Relaxed structures: amorphous Si68K26Mg6 oxide

A learned potential made each cell by melting and quenching, and DFT then relaxed it at 0 K.

A cell of the glass, with its volume free (K10Mg2O61Si27), relaxed in r2SCAN+rVV10:
100
Lattice="11.3831 0 0 0 11.3831 0 0 0 11.3831" pbc="T T T"
O 6.996 10.278 0.034
O 6.026 6.287 0.144
O 4.122 10.122 0.065
Si 2.644 6.213 0.274
Si 8.392 9.668 0.345
O 5.745 3.82 0.617
Si 3.698 8.795 0.765
Si 6.102 2.229 0.966
O 4.763 1.355 1.076
O 1.268 6.673 1.055
K 2.816 3.054 1.166
O 0.451 9.601 1.243
K 10.32 5.012 1.356
O 3.719 5.847 1.506
Si 5.184 6.548 1.516
O 5.032 8.156 1.584
O 10.593 7.589 1.84
Si 0.915 8.087 1.882
O 2.545 8.688 1.894
O 8.596 9.406 1.966
O 6.798 2.225 2.474
K 6.171 10.444 2.591
O 8.24 6.956 2.706
Si 9.337 8.147 2.666
O 5.859 5.947 2.855
O 9.402 2.221 2.987
O 8.022 4.449 3.209
Si 7.945 2.835 3.419
K 1.993 10.853 3.41
Si 7.346 5.882 3.485
O 3.138 3.326 3.638
O 0.98 7.961 3.566
O 0.7 2.158 3.757
Si 10.5 2.066 4.215
K 3.182 6.182 4.163
O 9.853 8.473 4.184
O 4.443 10.409 4.423
K 4.876 1.615 4.482
Si 1.928 2.991 4.566
O 10.758 6.052 4.557
Si 11.174 7.619 4.629
O 10.138 0.665 4.906
O 7.484 2.486 4.928
O 10.201 3.482 4.965
O 7.183 6.209 5.051
O 1.252 4.371 5.158
Si 11.067 4.755 5.509
O 5.178 7.967 5.469
Si 4.4 9.448 5.661
O 2.406 2.029 5.841
O 2.848 8.942 5.941
O 0.639 10.523 5.85
Si 6.494 7.246 6.091
O 0.42 7.933 6.101
Si 10.658 0.013 6.389
O 9.351 10.331 6.422
O 7.564 8.367 6.486
Si 1.363 9.215 6.502
Si 7.388 2.332 6.566
O 6.412 1.012 6.727
O 11.373 1.598 6.709
O 6.428 3.627 7.035
O 10.754 4.95 7.028
O 5.044 10.09 7.021
Si 1.525 1.897 7.234
O 8.75 2.263 7.343
O 6.035 6.297 7.355
Si 8.437 9.423 7.365
Mg 10.51 3.153 7.781
Si 5.982 11.206 7.783
Si 6.638 4.911 7.991
O 2.017 0.594 8.124
O 1.427 3.191 8.117
O 1.455 9.401 8.117
O 10.865 11.136 8.122
O 7.364 10.355 8.177
O 8.184 5.167 8.335
O 9.244 8.479 8.419
K 1.152 5.798 8.649
Si 0.97 10.86 8.702
O 5.284 0.373 9.079
K 3.819 2.773 9.36
O 5.873 4.668 9.429
O 10.07 3.638 9.618
Si 9.123 4.889 9.642
K 8.877 1.103 9.724
K 5.712 8.442 9.709
Si 9.7 7.873 9.842
O 9.965 6.281 9.851
O 11.112 8.532 10.296
O 0.864 10.885 10.327
O 2.476 4.979 10.712
O 8.074 4.78 10.924
O 8.553 8.223 10.941
Mg 5.494 0.092 10.988
Si 6.453 4.822 10.961
O 3.308 7.602 11.03
O 6.978 1.671 11.17
Si 11.253 9.908 11.166
O 9.741 10.53 11.278

A cell of the glass, with its volume free (K10Mg3O60Si26), relaxed in r2SCAN+rVV10:
99
Lattice="11.6803 0 0 0 11.6803 0 0 0 11.6803" pbc="T T T"
O 4.258 2.052 0.155
O 6.996 2.055 0.164
Si 2.769 2.67 0.342
O 2.529 11.148 0.475
O 11.081 9.27 0.571
O 2.782 4.221 0.75
O 9.049 11.17 0.681
O 11.613 0.2 0.753
O 5.779 11.592 0.822
Si 5.638 1.521 0.861
Mg 4.233 10.381 0.966
O 3.524 6.723 1.102
Si 10.5 10.697 1.092
Si 1.473 0.274 1.321
O 1.911 1.845 1.44
K 7.223 6.428 1.634
Si 3.284 5.29 1.879
O 4.747 4.744 2.324
O 5.596 2.157 2.384
K 8.907 2.463 2.486
O 10.581 10.524 2.748
O 4.158 9.95 2.827
K 1.992 8.358 2.938
O 6.531 8.505 2.864
O 1.381 11.424 2.883
O 2.24 5.527 3.045
Si 5.719 3.669 3.089
O 7.163 4.271 3.164
K 7.974 10.918 3.322
Si 5.257 9.073 3.582
Si 0.044 11.091 3.736
K 4.282 0.631 4.3
O 4.393 7.916 4.447
O 11.135 0.695 4.504
O 4.92 3.364 4.524
O 8.261 1.419 4.718
Mg 1.476 5.546 4.761
O 0.493 9.988 4.837
O 5.816 10.1 4.836
K 7.808 5.784 5.246
O 1.576 7.264 5.524
Si 4.413 4.159 5.822
O 4.91 5.709 5.79
O 2.766 4.142 5.886
O 0.269 4.581 5.929
Si 4.73 7.317 5.901
O 8.263 9.407 5.863
Si 11.378 1.176 6.043
O 1.083 2.044 5.977
Si 8.433 2.138 6.127
Si 6.654 9.546 6.096
O 8.237 3.69 6.36
O 6.123 8.015 6.418
Si 1.315 3.556 6.511
Si 0.327 10.008 6.467
O 10.098 1.869 6.679
O 10.698 9.138 6.812
Si 2.033 7.779 6.938
O 0.159 11.547 6.933
O 4.964 3.415 7.133
O 3.674 7.717 7.066
O 1.66 9.379 7.135
Si 9.186 9.464 7.241
O 7.526 1.307 7.263
O 6.421 10.542 7.352
O 8.971 10.92 7.897
O 1.382 3.374 8.128
Si 7.472 11.642 8.11
K 9.905 4.393 8.19
O 1.438 6.997 8.227
O 8.607 8.325 8.215
Si 5.163 3.823 8.683
O 5.852 5.298 8.837
K 5.469 8.809 9.076
O 3.671 4.009 9.292
O 6.052 2.753 9.466
Si 2.096 3.802 9.512
O 7.093 0.035 9.633
K 2.221 10.844 9.58
K 10.338 0.751 9.72
O 11.526 10.003 9.723
O 7.902 6.547 9.841
Si 1.715 6.716 9.802
Si 8.556 8.042 9.843
O 8.796 2.812 9.976
O 1.353 5.144 10.039
O 3.29 6.926 10.103
Si 6.579 5.743 10.226
O 10.066 7.794 10.346
Si 7.338 2.946 10.506
O 1.953 2.588 10.591
O 7.667 9.068 10.645
Si 11.322 8.781 10.688
O 0.901 7.709 10.765
O 7.001 4.476 11.116
O 5.615 6.667 11.137
Mg 7.413 10.885 11.332
Si 4.156 7.357 11.424
O 4.303 8.929 11.431

A cell of the glass, with its volume free (K10Mg2O59Si26), relaxed in r2SCAN+rVV10:
97
Lattice="11.4177 0 0 0 11.4177 0 0 0 11.4177" pbc="T T T"
K 8.642 5.349 0.028
O 3.081 9.462 0.069
K 0.428 7.148 0.347
K 9.025 9.828 0.337
O 0.384 2.384 0.38
K 4.99 2.524 0.39
O 8.566 2.762 0.737
Si 3.52 5.465 0.951
O 2.002 4.753 1.12
O 3.173 7.079 1.214
O 7.869 7.459 1.335
Si 3.27 8.683 1.465
Si 5.461 10.591 1.572
O 1.035 0.078 1.683
Si 0.366 1.535 1.727
O 4.66 4.779 1.746
O 4.764 9.118 1.916
O 4.706 0.453 2.055
O 10.226 1.279 2.156
Si 8.901 2.225 2.223
O 6.98 10.414 2.256
O 11.179 4.982 2.377
O 2.058 9.135 2.443
Si 1.252 4.262 2.453
O 1.061 2.642 2.739
O 7.642 1.466 2.863
Si 7.877 7.252 2.901
O 10.969 9.592 2.864
Si 1.055 10.353 2.896
O 9.264 3.398 3.261
O 8.825 5.93 3.27
Si 9.956 4.839 3.474
Si 7.475 11.377 3.451
O 2.109 4.751 3.714
O 6.427 7.089 3.655
O 8.695 8.429 3.698
O 8.983 10.985 3.924
Si 9.775 9.569 3.976
O 3.668 6.941 4.185
O 1.34 11.053 4.267
K 3.422 1.431 4.361
Si 5.189 7.459 4.637
O 6.5 11.344 4.716
Si 2.728 5.755 4.807
O 5.033 9.072 4.759
O 10.706 4.74 4.912
K 10.897 1.439 5.027
O 1.365 6.388 5.524
O 10.359 9.43 5.481
Si 5.588 10.33 5.638
O 3.62 4.882 5.817
Si 11.333 5.786 6.002
K 2.356 9.366 6.017
O 5.374 6.81 6.111
O 10.151 6.902 6.073
O 4.431 11.219 6.219
Si 10.108 8.394 6.707
O 6.128 4.37 6.826
Si 4.918 5.345 6.751
O 6.516 9.655 6.77
K 6.721 2.014 7.168
O 2.551 1.46 7.399
O 11.404 5.041 7.411
O 11.162 1.568 7.494
O 8.726 8.65 7.498
O 8.418 11.378 7.456
O 11.365 8.459 7.701
K 8.325 5.292 7.835
Si 7.754 9.962 7.752
O 0.988 10.754 7.849
Mg 3.988 0.305 8.028
Si 1.167 0.989 7.978
O 4.217 5.651 8.198
Mg 9.896 0.492 8.503
Si 0.24 9.655 8.793
O 3.479 10.133 8.888
Si 0.205 5.271 9.029
O 5.527 0.723 9.167
O 1.695 5.921 9.191
O 7.186 9.936 9.31
Si 3.28 6.099 9.406
O 10.36 10.275 9.466
O 1.115 1.212 9.64
O 0.318 3.766 9.625
O 7.797 3.356 9.695
O 10.469 6.076 9.742
O 3.564 7.667 9.684
O 1.246 8.95 9.848
Si 2.879 9.135 9.911
O 9.953 1.796 10.075
Si 6.462 11.235 10.06
Si 0.111 2.317 10.214
Si 8.416 2.23 10.579
O 7.703 0.754 10.667
O 3.776 5.324 10.742
K 5.922 7.784 11.058
O 5.831 10.51 11.378

A cell of the glass, with its volume free (K10Mg2O59Si26), relaxed in r2SCAN+rVV10:
97
Lattice="11.5218 0 0 0 11.5218 0 0 0 11.5218" pbc="T T T"
O 9.697 3.49 0.03
O 7.127 4.255 0.015
Si 10.378 2.017 0.216
O 7.259 8.409 0.227
Si 1.666 10.331 0.213
O 6.969 1.627 0.268
O 4.843 7.602 0.338
Si 7.967 0.42 0.672
Si 3.293 7.828 0.721
O 3.001 9.508 0.72
Si 3.793 1.972 0.796
O 4.879 3.204 0.828
O 0.27 2.109 0.922
Si 6.518 3.081 1.033
O 9.396 1.055 1.065
O 9.826 6.625 1.224
O 9.412 9.478 1.328
Mg 4.872 10.381 1.296
O 4.434 0.66 1.37
O 1.067 11.235 1.391
O 2.462 2.313 1.684
K 0.544 5.044 1.86
K 7.362 6.182 2.049
O 7.484 11.115 2.012
Si 1.208 1.225 2.124
O 2.812 7.225 2.095
O 6.957 3.321 2.51
Si 8.592 10.041 2.6
K 0.158 8.43 2.836
O 5.215 9.209 2.785
O 11.412 1.426 3.215
O 2.19 0.644 3.434
O 7.852 8.831 3.355
O 9.731 10.746 3.492
K 4.779 2.429 3.639
Mg 3.754 7.862 3.687
Si 6.283 8.664 3.848
Si 10.444 0.537 4.124
O 0.495 6.217 4.201
O 5.811 7.198 4.237
O 2.736 9.539 4.213
Si 2.922 11.102 4.376
O 4.562 11.507 4.433
O 9.252 1.42 4.827
O 3.12 6.555 5.102
O 6.28 9.596 5.22
O 3.72 3.847 5.322
O 11.329 11.427 5.346
Si 1.473 6.451 5.388
K 6.561 4.878 5.478
Si 5.635 11.024 5.531
K 1.402 2.615 5.577
O 6.826 0.591 5.678
O 2.528 0.128 5.923
Si 8.356 0.916 6.095
Si 3.414 5.153 6.153
O 1.079 7.796 6.259
O 1.719 5.22 6.493
O 9.12 11.12 6.722
Si 10.754 11.078 6.822
O 8.719 4.671 6.949
O 4.846 10.852 6.968
K 5.162 7.949 7.107
O 8.277 2.02 7.249
Si 3.244 11.082 7.241
O 4.401 5.543 7.315
O 11.336 9.699 7.374
Si 1.165 8.809 7.482
O 2.54 9.671 7.621
O 11.287 0.71 7.802
K 10.779 5.986 7.804
Si 8.892 3.42 7.853
O 10.518 3.16 8.224
O 3.224 0.648 8.428
O 1.054 7.962 8.841
Si 11.228 1.874 8.907
O 1.257 2.158 9.294
O 8.168 3.439 9.329
K 6.064 0.428 9.384
O 5.951 7.828 9.443
Si 2.423 1.124 9.757
K 4.916 5.437 9.825
O 10.457 1.379 10.231
O 9.025 5.717 10.324
Si 1.019 7.749 10.431
O 1.894 11.28 10.442
O 9.537 8.303 10.529
O 3.446 1.905 10.704
Si 8.517 4.227 10.695
O 11.457 6.58 10.662
Si 5.841 8.513 10.843
O 2.454 7.231 10.956
O 5.408 10.052 10.987
O 8.212 10.811 11.001
Si 9.904 6.806 11.196
O 0.671 9.121 11.263
Si 8.6 9.25 11.445

A cell of the glass, with its volume free (K10Mg3O60Si26), relaxed in r2SCAN+rVV10:
99
Lattice="11.8288 0 0 0 11.8288 0 0 0 11.8288" pbc="T T T"
O 11.212 3.376 0.031
O 8.402 4.408 0.036
O 6.803 2.272 0.127
O 2.647 2.355 0.081
Si 4.044 8.689 0.052
O 7.837 11.247 0.053
O 5.622 8.517 0.248
O 4.914 11.379 0.162
Si 11.32 1.836 0.277
O 7.031 6.476 0.481
O 9.996 0.919 0.57
K 0.657 9.113 0.832
O 2.358 11.722 0.999
O 9.089 8.488 1.209
Si 2.055 1.448 1.346
K 1.447 4.987 1.303
Si 7.834 5.296 1.285
Si 3.847 11.112 1.257
O 3.516 9.491 1.354
O 0.483 1.646 1.591
Mg 6.699 2.431 2.145
O 9.068 6.009 2.084
K 6.889 10.078 2.075
O 7.014 4.37 2.269
Si 9.425 7.54 2.48
O 1.677 7.32 2.595
O 4.376 11.589 2.72
O 2.735 1.78 2.779
O 10.962 7.734 2.836
O 7.438 0.8 2.885
O 5.167 2.396 3.316
K 10.516 3.311 3.415
Si 4.131 1.225 3.472
Si 0.453 6.961 3.543
O 8.46 8.076 3.682
O 0.149 5.421 3.785
K 3.061 8.908 4.033
K 5.414 5.069 4.223
Si 7.866 0.335 4.327
O 8.489 10.633 4.272
O 5.261 7.654 4.793
O 8.961 1.343 4.942
Si 8.64 9.15 4.904
O 3.995 0.642 5.008
O 0.599 7.814 4.993
O 6.624 0.229 5.425
O 10.055 8.916 5.615
Si 5.783 8.591 5.926
O 7.398 8.953 5.947
O 4.957 10.063 5.905
Si 5.132 11.698 5.886
O 10.854 2.767 6.029
Si 11.524 8.439 6.196
Si 9.913 1.542 6.259
K 0.257 4.95 6.347
O 10.602 0.066 6.519
O 0.478 9.862 6.653
O 4.785 0.312 7.41
O 11.367 7.416 7.411
O 8.838 1.619 7.543
O 5.555 7.996 7.458
Si 11.388 10.932 7.543
K 2.821 10.477 8.13
O 5.357 2.783 8.19
O 5.116 5.377 8.166
O 0.599 0.115 8.398
K 7.903 10.403 8.389
O 10.516 10.024 8.506
Si 5.034 6.954 8.559
Si 5.213 1.225 8.686
O 3.449 7.23 8.829
O 10.889 2.262 8.994
Si 9.316 1.771 9.068
Si 5.147 4.076 9.143
Mg 11.263 8.334 9.13
O 6.481 0.627 9.392
Si 0.377 1.397 9.387
O 1.651 2.413 9.365
O 3.935 1.242 9.75
O 8.494 2.912 9.84
O 1.206 8.292 9.847
O 9.315 0.393 9.906
O 5.906 7.123 9.908
O 3.748 3.861 9.984
Si 2.702 7.958 10.072
O 6.331 4.243 10.221
K 10.406 5.01 10.169
Si 2.985 2.449 10.298
O 3.61 9.34 10.422
O 7.923 8.524 10.745
O 10.395 7.652 10.759
O 0.246 0.92 10.928
Si 7.472 3.38 11.008
Si 6.677 7.61 11.236
Mg 6.389 0.461 11.298
Si 9.415 8.692 11.449
O 10.107 10.181 11.381
Si 9.297 11.617 11.443
O 3.158 7.315 11.561

A cell of the glass, with its volume free (K10Mg2O61Si27), relaxed in r2SCAN+rVV10:
100
Lattice="11.5643 0 0 0 11.5643 0 0 0 11.5643" pbc="T T T"
O 9.353 5.459 0.022
O 2.497 7.352 0.192
O 4.196 2.709 0.45
Si 3.523 11.251 0.382
Si 3.876 8.205 0.592
O 9.397 9.021 0.624
O 0.421 5.743 0.706
O 1.538 2.688 0.908
O 3.354 9.754 0.923
Si 0.109 1.886 0.983
Si 1.24 7.051 1.184
O 0.288 8.371 1.151
O 10.482 2.972 1.283
O 7.827 3.211 1.271
O 7.664 6.559 1.437
O 2.998 0.656 1.556
Si 2.989 2.326 1.57
O 8.747 11.425 1.717
K 5.241 4.9 1.885
Si 8.897 9.885 1.932
O 4.22 7.606 2.11
O 0.072 0.829 2.174
Si 9.186 3.315 2.169
O 7.574 9.175 2.644
O 9.386 4.826 2.687
O 1.78 6.833 2.684
Si 8.462 6.136 2.798
O 3.33 3.01 2.928
Mg 9.988 0.458 3.135
O 10.128 9.743 3.091
K 1.498 10.452 3.232
Si 3.22 7.205 3.332
O 8.911 2.296 3.382
O 9.47 7.236 3.45
O 7.228 5.729 3.78
O 3.826 5.94 4.114
Si 7.139 9.248 4.238
Si 9.855 8.608 4.25
O 2.929 8.395 4.399
O 6.459 10.661 4.54
K 1.237 2.284 4.688
O 6.287 7.941 4.749
K 5.024 2.764 4.817
O 10.017 0.854 5.059
Si 8.948 2.05 5.076
O 8.555 9.123 5.064
Si 6.856 6.442 5.203
O 11.115 8.53 5.222
O 2.472 0.116 5.311
O 7.416 1.447 5.493
Si 4.037 5.616 5.731
O 9.278 3.445 5.763
O 5.674 5.502 5.839
Si 6.565 0.052 5.903
Si 3.025 8.394 6.033
O 4.991 0.535 6.095
O 3.288 4.349 6.246
O 8.057 6.466 6.226
Si 3.573 11.31 6.354
O 3.733 7.022 6.532
O 3.867 9.67 6.504
Mg 9.525 5.228 6.572
Si 11.528 8.013 6.737
O 1.582 8.334 6.768
O 11.119 6.482 6.903
O 7.084 10.873 7.17
K 8.099 8.636 7.798
O 3.148 0.017 7.936
O 10.97 9.042 7.887
K 1.436 4.655 7.979
K 8.384 1.074 8.352
O 9.095 4.645 8.355
K 6.596 5.619 8.483
O 10.77 2.502 8.691
O 11.516 11.55 8.682
O 1.686 1.893 9.144
Si 10.677 10.18 9.053
Si 2.965 0.898 9.237
Si 9.939 3.765 9.331
K 2.546 8.997 9.295
O 9.161 10.398 9.339
Si 0.148 1.398 9.438
O 4.292 1.78 9.543
O 11.185 4.623 10.024
O 7.732 7.279 10.277
O 8.928 3.034 10.392
O 11.472 9.719 10.45
O 2.72 11.442 10.519
O 10.819 7.296 10.573
O 6.529 2.278 10.734
K 7.022 9.768 10.765
O 11.419 1.328 11.021
Si 5.035 1.774 10.988
O 6.957 4.854 11.049
O 4.896 8.187 10.992
Si 10.847 5.765 11.114
Si 7.611 3.369 11.248
Si 7.895 6.222 11.398
Si 10.817 8.664 11.475
O 5.037 0.223 11.552
